Relaxed structures from a DFT study of H at the coincidence interface of Cu(111) with Ru(0001)

They can include metastable forms and reference structures, such as a clean host or a free molecule. Learned potentials proposed many of the starting structures, and made any amorphous part.

A periodic cell (Cu90HRu48), relaxed in r2SCAN with the first 25 atoms held:
139
Lattice="8.8487 2.1895 0 -6.3205 6.5684 0 0 0 23.3596" pbc="T T T"
Ru 1.865 1.82 19.224
Ru -0.64 2.51 19.224
Ru 6.286 2.876 19.211
Ru 3.736 3.631 19.201
Ru 1.248 4.398 19.211
Ru -1.245 5.075 19.206
Ru 5.706 5.415 19.201
Ru -3.764 5.81 19.211
Ru 3.176 6.228 19.201
Ru -6.305 6.564 19.224
Ru 0.625 6.946 19.206
Ru -1.931 7.631 19.206
Cu 0.414 1.442 21.442
Cu 3.009 1.428 21.478
Cu 5.542 1.465 21.459
Cu 1.751 3.516 21.503
Cu -0.872 3.696 21.478
Cu 6.797 3.752 21.503
Cu 0.398 5.747 21.459
Cu -4.779 5.815 21.503
Cu -2.171 5.871 21.459
Cu 1.633 7.959 21.478
Cu 4.341 3.645 21.597
Cu -3.459 3.742 21.597
Cu 2.886 5.696 21.597
Cu 1.683 0.735 0.179
Cu -2.121 2.925 0.226
Cu 0.394 2.897 0.179
Cu 2.966 2.901 0.227
Cu 5.524 2.896 0.241
Cu 8.016 2.89 0.179
Cu -3.396 5.142 0.24
Cu -0.877 5.103 0.201
Cu 1.646 5.053 0.241
Cu -2.091 7.302 0.201
Cu 0.42 7.254 0.201
Cu 2.929 7.264 0.227
Cu 4.208 5.093 0.286
Cu -0.85 2.166 2.262
Cu 1.68 2.181 2.262
Cu 4.228 2.181 2.289
Cu 6.759 2.16 2.281
Cu -2.124 4.373 2.29
Cu 0.398 4.353 2.281
Cu 2.944 4.356 2.309
Cu 5.483 4.363 2.308
Cu 1.682 6.535 2.29
Cu -5.893 6.551 2.262
Cu -3.371 6.575 2.281
Cu -0.844 6.553 2.285
Cu 4.207 6.558 2.309
Cu 0.423 1.442 4.315
Cu 2.963 1.458 4.337
Cu -0.861 3.634 4.338
Cu 1.683 3.629 4.349
Cu 6.749 3.63 4.349
Cu -4.634 5.826 4.349
Cu 1.695 7.992 4.338
Cu 5.494 1.444 4.36
Cu -3.38 3.643 4.375
Cu 4.231 3.637 4.374
Cu -2.114 5.833 4.36
Cu 0.417 5.808 4.361
Cu 2.948 5.806 4.375
Cu 1.714 0.739 6.368
Cu -2.128 2.906 6.415
Cu 0.393 2.909 6.368
Cu 2.973 2.924 6.414
Cu 5.511 2.896 6.449
Cu 8.023 2.868 6.368
Cu -3.374 5.118 6.449
Cu -0.868 5.096 6.428
Cu 1.672 5.071 6.449
Cu -2.082 7.306 6.428
Cu 0.439 7.253 6.428
Cu 2.965 7.255 6.416
Cu 4.219 5.091 6.468
Cu -0.88 2.071 8.385
Cu 1.633 2.266 8.385
Cu -5.776 6.561 8.387
Cu 6.823 2.081 8.501
Cu 4.211 2.226 8.52
Cu -2.138 4.322 8.52
Cu 0.315 4.348 8.501
Cu 5.473 4.303 8.536
Cu 2.916 4.405 8.536
Cu 1.747 6.538 8.521
Cu -0.834 6.552 8.532
Cu 4.281 6.565 8.537
Cu -3.317 6.658 8.502
Cu 2.03 1.703 10.617
Cu -0.609 2.706 10.618
Cu 6.287 3.007 10.629
Cu -3.166 3.326 10.634
Cu 3.852 3.608 10.634
Cu 1.38 4.334 10.629
Cu -1.22 5.13 10.624
Cu -3.868 5.737 10.629
Cu 3.118 6.145 10.633
Cu 0.58 6.928 10.623
Cu -1.883 7.588 10.623
Cu 2.371 8.67 10.615
H 0.42 1.434 11.645
Ru 3.389 2.168 12.818
Ru 0.861 2.913 12.807
Ru 7.775 3.263 12.807
Ru -1.693 3.637 12.821
Ru 5.269 3.999 12.827
Ru 2.748 4.715 12.826
Ru 0.218 5.445 12.807
Ru -2.322 6.177 12.806
Ru 4.63 6.54 12.826
Ru -4.835 6.887 12.806
Ru 2.104 7.258 12.818
Ru -0.418 8.01 12.805
Ru 1.895 1.802 14.939
Ru -0.633 2.533 14.939
Ru 6.319 2.899 14.934
Ru 3.789 3.628 14.942
Ru 1.265 4.356 14.934
Ru -1.265 5.086 14.92
Ru 5.687 5.451 14.944
Ru -3.795 5.817 14.935
Ru 3.161 6.183 14.943
Ru 0.632 6.913 14.919
Ru -1.899 7.642 14.919
Ru 2.527 8.736 14.939
Ru 3.364 2.166 17.1
Ru 0.837 2.905 17.104
Ru 7.787 3.259 17.105
Ru -1.686 3.628 17.1
Ru 5.257 3.986 17.113
Ru 2.731 4.732 17.112
Ru 0.204 5.461 17.075
Ru -2.313 6.183 17.078
Ru 4.64 6.548 17.114
Ru -4.844 6.913 17.105
Ru 2.101 7.282 17.099
Ru -0.43 8.002 17.077

A periodic cell (Cu91HRu48), relaxed in r2SCAN with the first 25 atoms held:
140
Lattice="8.8487 2.1895 0 -6.3205 6.5684 0 0 0 23.3596" pbc="T T T"
Ru 1.865 1.82 19.224
Ru -0.64 2.51 19.224
Ru 6.286 2.876 19.211
Ru 3.736 3.631 19.201
Ru 1.248 4.398 19.211
Ru -1.245 5.075 19.206
Ru 5.706 5.415 19.201
Ru -3.764 5.81 19.211
Ru 3.176 6.228 19.201
Ru -6.305 6.564 19.224
Ru 0.625 6.946 19.206
Ru -1.931 7.631 19.206
Cu 0.414 1.442 21.442
Cu 3.009 1.428 21.478
Cu 5.542 1.465 21.459
Cu 1.751 3.516 21.503
Cu -0.872 3.696 21.478
Cu 6.797 3.752 21.503
Cu 0.398 5.747 21.459
Cu -4.779 5.815 21.503
Cu -2.171 5.871 21.459
Cu 1.633 7.959 21.478
Cu 4.341 3.645 21.597
Cu -3.459 3.742 21.597
Cu 2.886 5.696 21.597
Cu 1.682 0.737 0.176
Cu -2.12 2.923 0.22
Cu 0.394 2.896 0.176
Cu 2.962 2.901 0.22
Cu 5.524 2.894 0.232
Cu 8.017 2.89 0.176
Cu -3.395 5.144 0.232
Cu -0.877 5.102 0.189
Cu 1.644 5.054 0.233
Cu -2.093 7.303 0.189
Cu 0.421 7.255 0.189
Cu 2.93 7.268 0.22
Cu 4.208 5.094 0.277
Cu -0.85 2.164 2.26
Cu 1.673 2.183 2.259
Cu 4.218 2.18 2.269
Cu 6.758 2.161 2.266
Cu -2.119 4.368 2.27
Cu 0.395 4.355 2.266
Cu 2.936 4.362 2.29
Cu 5.48 4.357 2.29
Cu 1.683 6.546 2.271
Cu -5.892 6.557 2.26
Cu -3.371 6.578 2.266
Cu -0.846 6.554 2.256
Cu 4.212 6.563 2.29
Cu 0.422 1.446 4.334
Cu 5.481 1.446 4.317
Cu 2.945 1.457 4.328
Cu -3.368 3.632 4.337
Cu -0.849 3.625 4.33
Cu 1.673 3.638 4.336
Cu 4.21 3.635 4.337
Cu 6.747 3.624 4.335
Cu -4.626 5.835 4.334
Cu -2.107 5.826 4.317
Cu 0.421 5.823 4.318
Cu 2.951 5.83 4.337
Cu 1.699 8.014 4.328
Cu 1.693 0.727 6.407
Cu -2.103 2.886 6.397
Cu 0.417 2.905 6.408
Cu 2.936 2.918 6.395
Cu 5.473 2.9 6.389
Cu 8.02 2.902 6.408
Cu -3.354 5.091 6.387
Cu -0.835 5.089 6.366
Cu 1.689 5.109 6.389
Cu 4.218 5.096 6.39
Cu -2.108 7.288 6.365
Cu 0.433 7.293 6.366
Cu 2.973 7.296 6.396
Cu 4.17 2.17 8.425
Cu 6.732 2.182 8.447
Cu -2.067 4.327 8.428
Cu 0.441 4.384 8.449
Cu -3.354 6.536 8.444
Cu -0.833 6.558 8.382
Cu 1.714 6.604 8.429
Cu -0.836 2.157 8.498
Cu 1.674 2.19 8.495
Cu 5.489 4.335 8.457
Cu 2.927 4.38 8.456
Cu -5.87 6.567 8.496
Cu 4.249 6.575 8.455
H 4.22 5.098 9.543
Cu 5.362 1.437 10.427
Cu -2.012 5.733 10.429
Cu 0.482 5.953 10.436
Cu 2.897 1.335 10.523
Cu -0.707 3.646 10.531
Cu 1.632 8.129 10.53
Cu 0.429 1.449 10.599
Cu -3.271 3.601 10.594
Cu 4.138 3.582 10.593
Cu 6.692 3.641 10.562
Cu 1.719 3.686 10.562
Cu -4.592 5.777 10.559
Cu 2.953 5.924 10.597
Ru 1.473 0.364 12.817
Ru 3.395 2.19 12.827
Ru 0.82 2.88 12.817
Ru 7.819 3.244 12.816
Ru -1.72 3.628 12.828
Ru 5.296 4.001 12.837
Ru 2.735 4.686 12.837
Ru 0.187 5.406 12.834
Ru -2.344 6.213 12.835
Ru 4.607 6.559 12.838
Ru 2.115 7.236 12.827
Ru -0.377 8.002 12.834
Ru 1.895 1.806 14.94
Ru -0.64 2.529 14.94
Ru 6.318 2.897 14.942
Ru 1.261 4.354 14.944
Ru -1.276 5.084 14.918
Ru -3.798 5.816 14.944
Ru 0.633 6.903 14.919
Ru -1.896 7.647 14.917
Ru 2.528 8.73 14.941
Ru 3.791 3.633 14.96
Ru 5.677 5.448 14.96
Ru 3.161 6.174 14.963
Ru 3.365 2.166 17.099
Ru 0.835 2.903 17.098
Ru 7.788 3.257 17.099
Ru -1.687 3.628 17.099
Ru 5.259 3.984 17.117
Ru 2.728 4.73 17.117
Ru 0.2 5.459 17.076
Ru -2.314 6.185 17.079
Ru 4.639 6.549 17.118
Ru -4.845 6.914 17.099
Ru 2.1 7.28 17.099
Ru -0.428 7.999 17.078

A periodic cell (Cu91HRu48), relaxed in r2SCAN with the first 25 atoms held:
140
Lattice="8.8487 2.1895 0 -6.3205 6.5684 0 0 0 23.3596" pbc="T T T"
Ru 1.865 1.82 19.224
Ru -0.64 2.51 19.224
Ru 6.286 2.876 19.211
Ru 3.736 3.631 19.201
Ru 1.248 4.398 19.211
Ru -1.245 5.075 19.206
Ru 5.706 5.415 19.201
Ru -3.764 5.81 19.211
Ru 3.176 6.228 19.201
Ru -6.305 6.564 19.224
Ru 0.625 6.946 19.206
Ru -1.931 7.631 19.206
Cu 0.414 1.442 21.442
Cu 3.009 1.428 21.478
Cu 5.542 1.465 21.459
Cu 1.751 3.516 21.503
Cu -0.872 3.696 21.478
Cu 6.797 3.752 21.503
Cu 0.398 5.747 21.459
Cu -4.779 5.815 21.503
Cu -2.171 5.871 21.459
Cu 1.633 7.959 21.478
Cu 4.341 3.645 21.597
Cu -3.459 3.742 21.597
Cu 2.886 5.696 21.597
Cu 1.679 0.743 0.174
Cu -2.124 2.93 0.219
Cu 0.39 2.903 0.174
Cu 2.96 2.909 0.221
Cu 5.52 2.901 0.234
Cu 8.014 2.896 0.174
Cu -0.881 5.109 0.189
Cu 1.641 5.061 0.233
Cu -3.399 5.15 0.231
Cu -2.096 7.31 0.191
Cu 0.417 7.262 0.19
Cu 2.927 7.274 0.22
Cu 4.204 5.101 0.278
Cu -0.857 2.177 2.256
Cu 1.668 2.196 2.256
Cu 4.212 2.194 2.273
Cu 6.751 2.174 2.265
Cu -2.128 4.382 2.271
Cu 0.388 4.368 2.265
Cu 2.931 4.374 2.294
Cu 5.473 4.372 2.291
Cu -5.899 6.569 2.256
Cu -3.378 6.591 2.265
Cu -0.853 6.567 2.257
Cu 1.676 6.556 2.271
Cu 4.204 6.575 2.292
Cu 0.413 1.465 4.323
Cu 2.936 1.476 4.327
Cu 5.473 1.464 4.321
Cu -0.861 3.644 4.326
Cu 6.736 3.644 4.329
Cu -3.38 3.653 4.342
Cu 1.664 3.656 4.333
Cu 4.203 3.656 4.342
Cu -2.118 5.847 4.321
Cu 0.409 5.84 4.321
Cu 2.941 5.847 4.342
Cu -4.638 5.854 4.333
Cu 1.688 8.029 4.323
Cu 1.68 0.757 6.401
Cu -2.123 2.91 6.393
Cu 0.405 2.93 6.396
Cu 2.927 2.946 6.394
Cu 5.464 2.928 6.391
Cu 8.006 2.925 6.387
Cu -3.373 5.119 6.39
Cu -0.853 5.112 6.371
Cu 1.676 5.126 6.389
Cu 4.202 5.123 6.406
Cu -2.12 7.316 6.371
Cu 0.425 7.311 6.372
Cu 2.959 7.319 6.399
Cu 4.158 2.217 8.434
Cu 6.694 2.191 8.432
Cu -2.105 4.358 8.433
Cu 0.426 4.415 8.447
Cu -3.372 6.57 8.441
Cu -0.852 6.585 8.391
Cu 1.71 6.606 8.436
Cu -0.853 2.232 8.456
Cu 1.671 2.229 8.482
Cu 2.936 4.421 8.477
Cu 5.44 4.383 8.476
Cu -5.863 6.581 8.475
Cu 4.229 6.576 8.479
H 7.961 2.974 9.521
Cu 5.31 1.469 10.447
Cu -2.046 5.764 10.426
Cu 0.456 5.991 10.444
Cu 2.861 1.36 10.52
Cu -0.716 3.704 10.533
Cu 0.426 1.492 10.613
Cu -3.313 3.619 10.568
Cu 4.126 3.648 10.572
Cu 1.713 3.722 10.555
Cu 6.65 3.687 10.586
Cu -4.604 5.775 10.558
Cu 2.955 5.923 10.577
Cu 1.607 8.13 10.572
Ru 3.403 2.184 12.825
Ru 0.824 2.878 12.813
Ru 7.82 3.24 12.837
Ru -1.715 3.62 12.827
Ru 5.294 3.997 12.829
Ru 2.742 4.686 12.83
Ru 0.191 5.401 12.835
Ru -2.339 6.207 12.838
Ru 4.61 6.555 12.832
Ru -4.848 6.93 12.815
Ru 2.118 7.233 12.834
Ru -0.371 7.997 12.833
Ru 1.899 1.804 14.937
Ru -0.638 2.528 14.943
Ru 6.318 2.894 14.94
Ru 1.266 4.352 14.943
Ru -1.274 5.08 14.918
Ru -3.796 5.812 14.939
Ru 0.636 6.899 14.923
Ru -1.894 7.645 14.918
Ru 2.532 8.726 14.947
Ru 3.791 3.63 14.959
Ru 5.678 5.446 14.957
Ru 3.166 6.17 14.968
Ru 3.366 2.164 17.1
Ru 0.836 2.901 17.097
Ru 7.789 3.256 17.099
Ru -1.687 3.626 17.098
Ru 5.259 3.983 17.117
Ru 2.729 4.727 17.118
Ru 0.201 5.456 17.077
Ru -2.313 6.183 17.078
Ru 4.641 6.548 17.119
Ru -4.842 6.912 17.1
Ru 2.101 7.278 17.099
Ru -0.428 7.998 17.078

A periodic cell (Cu91HRu48), relaxed in r2SCAN with the first 25 atoms held:
140
Lattice="8.8487 2.1895 0 -6.3205 6.5684 0 0 0 23.3596" pbc="T T T"
Ru 1.865 1.82 19.224
Ru -0.64 2.51 19.224
Ru 6.286 2.876 19.211
Ru 3.736 3.631 19.201
Ru 1.248 4.398 19.211
Ru -1.245 5.075 19.206
Ru 5.706 5.415 19.201
Ru -3.764 5.81 19.211
Ru 3.176 6.228 19.201
Ru -6.305 6.564 19.224
Ru 0.625 6.946 19.206
Ru -1.931 7.631 19.206
Cu 0.414 1.442 21.442
Cu 3.009 1.428 21.478
Cu 5.542 1.465 21.459
Cu 1.751 3.516 21.503
Cu -0.872 3.696 21.478
Cu 6.797 3.752 21.503
Cu 0.398 5.747 21.459
Cu -4.779 5.815 21.503
Cu -2.171 5.871 21.459
Cu 1.633 7.959 21.478
Cu 4.341 3.645 21.597
Cu -3.459 3.742 21.597
Cu 2.886 5.696 21.597
Cu 1.681 0.731 0.175
Cu -2.121 2.918 0.22
Cu 0.393 2.891 0.175
Cu 2.963 2.896 0.219
Cu 5.523 2.888 0.232
Cu 8.017 2.884 0.176
Cu 1.644 5.049 0.232
Cu -3.395 5.138 0.233
Cu -0.878 5.096 0.189
Cu 0.421 7.249 0.19
Cu -2.093 7.297 0.19
Cu 2.93 7.262 0.221
Cu 4.207 5.088 0.278
Cu 6.757 2.15 2.266
Cu -0.851 2.153 2.258
Cu 1.672 2.173 2.256
Cu 4.218 2.17 2.269
Cu 0.394 4.345 2.264
Cu 5.481 4.347 2.29
Cu -2.121 4.358 2.273
Cu 2.937 4.351 2.29
Cu -5.892 6.546 2.26
Cu -0.847 6.543 2.256
Cu 1.682 6.533 2.273
Cu -3.373 6.566 2.264
Cu 4.211 6.552 2.294
Cu 0.422 1.431 4.331
Cu 2.944 1.441 4.321
Cu 5.48 1.429 4.318
Cu -3.371 3.615 4.342
Cu -0.85 3.61 4.326
Cu 1.671 3.624 4.33
Cu 4.212 3.621 4.336
Cu 6.748 3.607 4.335
Cu -4.628 5.818 4.336
Cu -2.11 5.812 4.318
Cu 0.418 5.807 4.321
Cu 2.951 5.811 4.343
Cu 1.698 7.996 4.33
Cu 1.695 0.704 6.404
Cu -2.102 2.864 6.394
Cu 0.415 2.885 6.401
Cu 2.935 2.9 6.379
Cu 5.477 2.884 6.388
Cu 8.021 2.878 6.406
Cu -3.359 5.067 6.389
Cu -0.845 5.069 6.366
Cu 1.684 5.085 6.392
Cu 4.218 5.073 6.407
Cu -2.112 7.268 6.366
Cu 0.433 7.27 6.371
Cu 2.975 7.273 6.401
Cu 4.198 2.145 8.407
Cu 6.733 2.157 8.446
Cu -2.086 4.295 8.434
Cu 0.422 4.364 8.44
Cu -3.358 6.498 8.445
Cu -0.839 6.531 8.387
Cu 1.723 6.573 8.436
Cu -0.839 2.131 8.493
Cu 1.649 2.148 8.47
Cu 5.479 4.33 8.472
Cu 2.947 4.394 8.461
Cu -5.874 6.535 8.495
Cu 4.247 6.52 8.481
H 2.952 2.882 9.52
Cu 5.372 1.394 10.433
Cu -2.013 5.687 10.438
Cu 0.488 5.918 10.43
Cu -0.709 3.609 10.529
Cu 1.619 8.107 10.532
Cu 2.905 1.269 10.557
Cu 0.42 1.42 10.597
Cu -3.308 3.568 10.574
Cu 4.167 3.606 10.599
Cu 6.675 3.624 10.556
Cu 1.715 3.694 10.577
Cu -4.607 5.743 10.556
Cu 2.972 5.898 10.582
Ru 1.473 0.368 12.812
Ru 3.394 2.191 12.845
Ru 0.818 2.88 12.816
Ru 7.818 3.25 12.815
Ru -1.72 3.636 12.828
Ru 5.293 4.006 12.832
Ru 2.737 4.692 12.834
Ru 0.187 5.413 12.835
Ru -2.342 6.223 12.832
Ru 4.608 6.559 12.83
Ru 2.116 7.241 12.829
Ru -0.379 8.008 12.836
Ru 1.893 1.809 14.942
Ru -0.643 2.532 14.944
Ru 6.319 2.901 14.939
Ru 1.261 4.356 14.938
Ru -1.276 5.086 14.919
Ru -3.798 5.817 14.937
Ru 0.634 6.907 14.919
Ru -1.896 7.651 14.924
Ru 2.528 8.733 14.94
Ru 3.791 3.637 14.963
Ru 5.678 5.452 14.961
Ru 3.163 6.178 14.964
Ru 3.365 2.167 17.1
Ru 0.834 2.905 17.098
Ru 7.789 3.259 17.099
Ru -1.688 3.629 17.1
Ru 5.26 3.986 17.117
Ru 2.727 4.731 17.116
Ru 0.2 5.46 17.077
Ru -2.314 6.186 17.078
Ru 4.639 6.55 17.118
Ru -4.845 6.914 17.099
Ru 2.1 7.282 17.099
Ru -0.428 8.001 17.079

A slab (Cu91HRu48), relaxed in r2SCAN with the first 25 atoms held:
140
Lattice="8.8487 2.1895 0 -6.3205 6.5684 0 0 0 34.05" pbc="T T F"
Ru 1.866 1.82 12.896
Ru -0.639 2.51 12.896
Ru 6.286 2.876 12.884
Ru 3.737 3.631 12.874
Ru 1.248 4.398 12.884
Ru -1.245 5.075 12.879
Ru 5.706 5.415 12.874
Ru -3.764 5.81 12.884
Ru 3.176 6.228 12.874
Ru -6.305 6.564 12.896
Ru 0.625 6.947 12.879
Ru -1.93 7.631 12.879
Cu 0.414 1.442 15.114
Cu 5.542 1.466 15.132
Cu 0.399 5.747 15.132
Cu -2.17 5.871 15.132
Cu 3.009 1.429 15.15
Cu 1.751 3.516 15.176
Cu -0.872 3.696 15.15
Cu 6.798 3.752 15.176
Cu -4.779 5.815 15.176
Cu 1.633 7.959 15.15
Cu 4.342 3.646 15.269
Cu -3.458 3.742 15.269
Cu 2.887 5.697 15.269
H -0.852 6.551 5.396
Ru 5.894 1.462 6.482
Ru 3.349 2.182 6.509
Ru 0.825 2.9 6.512
Ru 7.786 3.259 6.513
Ru -1.701 3.615 6.509
Ru 5.251 3.993 6.514
Ru 2.728 4.729 6.515
Ru 0.215 5.437 6.483
Ru -2.352 6.179 6.485
Ru 4.628 6.547 6.514
Ru -4.854 6.92 6.512
Ru 2.111 7.282 6.51
Ru 1.884 1.807 8.613
Ru -0.643 2.533 8.614
Ru 6.309 2.903 8.617
Ru 3.779 3.633 8.606
Ru 1.256 4.359 8.616
Ru -1.274 5.087 8.593
Ru 5.677 5.451 8.605
Ru -3.804 5.818 8.616
Ru 3.153 6.186 8.605
Ru 0.624 6.916 8.592
Ru -1.909 7.646 8.593
Ru 2.52 8.741 8.614
Ru 0.201 5.462 10.75
Ru -2.319 6.185 10.75
Ru 3.361 2.17 10.771
Ru 0.832 2.906 10.783
Ru 7.785 3.262 10.784
Ru -1.691 3.63 10.771
Ru 5.254 3.99 10.791
Ru 2.728 4.735 10.79
Ru 4.636 6.548 10.79
Ru -4.848 6.916 10.783
Ru 2.099 7.283 10.771
Ru -0.432 8.005 10.75
Cu 1.683 0.731 17.213
Cu 0.395 2.891 17.213
Cu 8.017 2.885 17.213
Cu -0.876 5.097 17.23
Cu -2.092 7.298 17.23
Cu 0.421 7.251 17.23
Cu -2.12 2.918 17.258
Cu 2.963 2.896 17.258
Cu 5.522 2.89 17.27
Cu 1.645 5.05 17.27
Cu -3.393 5.138 17.271
Cu 4.208 5.089 17.315
Cu 2.931 7.262 17.258
Cu -0.852 2.158 19.3
Cu 1.673 2.174 19.299
Cu 4.216 2.172 19.316
Cu 6.753 2.154 19.31
Cu 0.395 4.348 19.31
Cu -2.122 4.362 19.316
Cu 2.936 4.354 19.333
Cu 5.478 4.352 19.333
Cu -5.896 6.548 19.3
Cu -0.849 6.546 19.305
Cu 1.679 6.536 19.316
Cu -3.375 6.568 19.31
Cu 4.208 6.554 19.333
Cu 0.413 1.433 21.37
Cu 2.94 1.44 21.376
Cu 5.473 1.433 21.376
Cu -3.379 3.623 21.388
Cu -0.856 3.618 21.376
Cu 1.671 3.622 21.379
Cu 4.205 3.623 21.387
Cu 6.737 3.617 21.379
Cu -4.64 5.818 21.38
Cu -2.116 5.816 21.376
Cu 0.411 5.81 21.376
Cu 2.942 5.812 21.388
Cu 1.684 7.999 21.376
Cu 1.675 0.706 23.44
Cu -2.118 2.891 23.445
Cu 0.409 2.892 23.44
Cu 2.937 2.894 23.445
Cu 5.468 2.892 23.444
Cu 7.997 2.892 23.44
Cu -3.381 5.083 23.445
Cu -0.855 5.081 23.44
Cu 1.673 5.082 23.444
Cu 4.203 5.082 23.45
Cu -2.118 7.273 23.44
Cu 0.412 7.271 23.44
Cu 2.94 7.273 23.445
Cu -0.856 2.155 25.5
Cu 1.672 2.156 25.5
Cu 4.201 2.156 25.5
Cu 6.73 2.156 25.499
Cu -2.12 4.345 25.5
Cu 0.408 4.345 25.499
Cu 2.936 4.346 25.503
Cu 5.465 4.345 25.503
Cu -5.911 6.536 25.5
Cu -3.384 6.536 25.499
Cu -0.856 6.535 25.497
Cu 1.673 6.535 25.5
Cu 4.201 6.536 25.503
Cu 0.408 1.424 27.542
Cu 2.937 1.424 27.542
Cu 5.465 1.423 27.541
Cu -3.383 3.613 27.544
Cu -0.856 3.613 27.542
Cu 1.672 3.613 27.543
Cu 4.201 3.613 27.544
Cu 6.729 3.612 27.543
Cu -4.647 5.803 27.543
Cu -2.119 5.803 27.541
Cu 0.409 5.802 27.541
Cu 2.937 5.803 27.544
Cu 1.673 7.992 27.542

A slab (Cu91HRu48), relaxed in r2SCAN with the first 25 atoms held:
140
Lattice="8.8487 2.1895 0 -6.3205 6.5684 0 0 0 34.05" pbc="T T F"
Ru 1.866 1.82 12.896
Ru -0.639 2.51 12.896
Ru 6.286 2.876 12.884
Ru 3.737 3.631 12.874
Ru 1.248 4.398 12.884
Ru -1.245 5.075 12.879
Ru 5.706 5.415 12.874
Ru -3.764 5.81 12.884
Ru 3.176 6.228 12.874
Ru -6.305 6.564 12.896
Ru 0.625 6.947 12.879
Ru -1.93 7.631 12.879
Cu 0.414 1.442 15.114
Cu 5.542 1.466 15.132
Cu 0.399 5.747 15.132
Cu -2.17 5.871 15.132
Cu 3.009 1.429 15.15
Cu 1.751 3.516 15.176
Cu -0.872 3.696 15.15
Cu 6.798 3.752 15.176
Cu -4.779 5.815 15.176
Cu 1.633 7.959 15.15
Cu 4.342 3.646 15.269
Cu -3.458 3.742 15.269
Cu 2.887 5.697 15.269
H -1.909 7.648 5.397
Ru 3.34 2.192 6.477
Ru 0.83 2.899 6.512
Ru 7.783 3.263 6.513
Ru -1.698 3.631 6.512
Ru 5.258 4.007 6.516
Ru 2.729 4.725 6.515
Ru 0.208 5.446 6.509
Ru -2.336 6.162 6.474
Ru 4.626 6.553 6.515
Ru -4.867 6.915 6.513
Ru 2.097 7.28 6.513
Ru -0.408 8.016 6.475
Ru 1.885 1.809 8.616
Ru -0.643 2.535 8.617
Ru 6.311 2.903 8.61
Ru 3.78 3.634 8.609
Ru 1.254 4.364 8.605
Ru -1.274 5.088 8.603
Ru 5.677 5.451 8.604
Ru -3.802 5.818 8.609
Ru 3.152 6.187 8.609
Ru 0.626 6.918 8.602
Ru -1.908 7.647 8.59
Ru 2.523 8.742 8.612
Ru -2.318 6.186 10.747
Ru -0.433 8.006 10.748
Ru 3.361 2.171 10.769
Ru 0.834 2.907 10.779
Ru 7.784 3.262 10.781
Ru -1.692 3.631 10.775
Ru 5.255 3.989 10.79
Ru 2.728 4.733 10.787
Ru 0.201 5.463 10.755
Ru 4.637 6.551 10.786
Ru -4.847 6.916 10.782
Ru 2.099 7.284 10.775
Cu 1.683 0.73 17.213
Cu 0.394 2.891 17.214
Cu 8.017 2.884 17.213
Cu -0.876 5.097 17.23
Cu -2.093 7.297 17.23
Cu 0.421 7.25 17.229
Cu -2.121 2.918 17.259
Cu 2.963 2.895 17.258
Cu 5.521 2.889 17.27
Cu 1.645 5.049 17.271
Cu -3.394 5.137 17.271
Cu 4.207 5.088 17.315
Cu 2.93 7.261 17.258
Cu -0.853 2.157 19.3
Cu 1.672 2.173 19.3
Cu 4.215 2.171 19.316
Cu 6.752 2.153 19.31
Cu 0.394 4.347 19.31
Cu -2.123 4.36 19.317
Cu 2.935 4.352 19.333
Cu 5.477 4.35 19.333
Cu -5.897 6.546 19.3
Cu -0.85 6.545 19.305
Cu 1.678 6.535 19.316
Cu -3.376 6.566 19.311
Cu 4.207 6.553 19.334
Cu 0.411 1.43 21.371
Cu 2.938 1.438 21.376
Cu 5.47 1.43 21.376
Cu -3.381 3.62 21.388
Cu -0.858 3.616 21.376
Cu 1.669 3.62 21.38
Cu 4.204 3.621 21.388
Cu 6.735 3.615 21.38
Cu -4.642 5.816 21.381
Cu -2.118 5.813 21.377
Cu 0.409 5.808 21.376
Cu 2.939 5.81 21.388
Cu 1.682 7.997 21.376
Cu 1.673 0.703 23.442
Cu -2.119 2.888 23.446
Cu 0.407 2.889 23.442
Cu 2.935 2.892 23.445
Cu 5.466 2.889 23.445
Cu 7.995 2.889 23.442
Cu -3.383 5.081 23.445
Cu -0.857 5.079 23.441
Cu 1.671 5.08 23.445
Cu 4.201 5.08 23.45
Cu -2.119 7.271 23.441
Cu 0.41 7.269 23.441
Cu 2.938 7.27 23.445
Cu -0.858 2.153 25.501
Cu 1.67 2.154 25.501
Cu 4.199 2.154 25.501
Cu 6.728 2.153 25.5
Cu -2.122 4.343 25.501
Cu 0.406 4.342 25.5
Cu 2.934 4.343 25.503
Cu 5.463 4.342 25.504
Cu -5.913 6.533 25.501
Cu -3.386 6.533 25.5
Cu -0.857 6.532 25.498
Cu 1.671 6.533 25.501
Cu 4.2 6.533 25.504
Cu 0.407 1.421 27.543
Cu 2.935 1.422 27.543
Cu 5.464 1.421 27.542
Cu -3.385 3.611 27.545
Cu -0.857 3.611 27.543
Cu 1.67 3.611 27.544
Cu 4.199 3.611 27.545
Cu 6.728 3.61 27.544
Cu -4.649 5.801 27.544
Cu -2.121 5.801 27.542
Cu 0.407 5.8 27.542
Cu 2.935 5.801 27.544
Cu 1.671 7.99 27.543
